Relaxed surfaces of CaB6 (Pm-3m)

Miller indices refer to the conventional cell with roughly a = 4.1 Å. A slab's termination, or an adsorbate's site, needn't be the most stable one. Unless it was free, the lattice is the bulk crystal's, which may come from another functional.

A (111) slab (18 B and 3 Ca atoms), relaxed in RPBE:
21
Lattice="5.9096 0 0 2.9548 5.1179 0 0 0 20.8199" pbc="T T F"
B 5.91 0.94 7.696
B 3.769 4.648 7.696
B 8.05 4.648 7.696
Ca 2.955 1.706 8.13
B 5.91 2.4 8.438
B 5.033 3.918 8.438
B 6.786 3.918 8.438
B 5.026 2.902 9.921
B 6.793 2.902 9.921
B 5.91 4.432 9.921
Ca 0 0 10.41
B 2.955 0.686 10.899
B 2.071 2.216 10.899
B 3.839 2.216 10.899
B 2.078 1.2 12.382
B 3.831 1.2 12.382
B 2.955 2.718 12.382
Ca 5.91 3.412 12.69
B 0.814 0.47 13.124
B 5.096 0.47 13.124
B 2.955 4.178 13.124

A (111) slab with N added as an adsorbate (18 B, 3 Ca and 1 N atoms), relaxed in RPBE with the first 11 atoms held:
22
Lattice="5.9096 0 0 2.9548 5.1179 0 0 0 20.8199" pbc="T T F"
B 5.91 0.94 6.446
B 3.769 4.648 6.446
B 8.05 4.648 6.446
Ca 2.955 1.706 6.88
B 5.91 2.4 7.188
B 5.033 3.918 7.188
B 6.786 3.918 7.188
B 5.026 2.902 8.671
B 6.793 2.902 8.671
B 5.91 4.432 8.671
Ca 0 0 9.16
B 2.069 2.217 9.648
B 2.93 0.672 9.677
B 3.839 2.244 9.677
B 2.059 1.23 11.107
B 2.919 2.721 11.105
B 3.811 1.211 11.157
Ca 5.869 3.433 11.609
B 5.095 0.475 11.847
B 0.878 0.551 12.078
B 2.92 4.084 12.075
N 4.036 4.493 12.909

A (111) slab with N added as an adsorbate (18 B, 3 Ca and 1 N atoms), relaxed in RPBE with the first 11 atoms held:
22
Lattice="5.9096 0 0 2.9548 5.1179 0 0 0 20.8199" pbc="T T F"
B 5.91 0.94 6.446
B 3.769 4.648 6.446
B 8.05 4.648 6.446
Ca 2.955 1.706 6.88
B 5.91 2.4 7.188
B 5.033 3.918 7.188
B 6.786 3.918 7.188
B 5.026 2.902 8.671
B 6.793 2.902 8.671
B 5.91 4.432 8.671
Ca 0 0 9.16
B 3.841 2.218 9.618
B 2.935 0.681 9.678
B 2.057 2.201 9.678
B 3.905 1.271 11.072
B 3.053 2.746 11.072
B 2.225 1.285 11.243
Ca 5.888 3.4 11.385
B 4.746 0.192 11.932
B 2.539 4.014 11.932
B 0.423 0.244 12.42
N 1.555 0.898 12.465
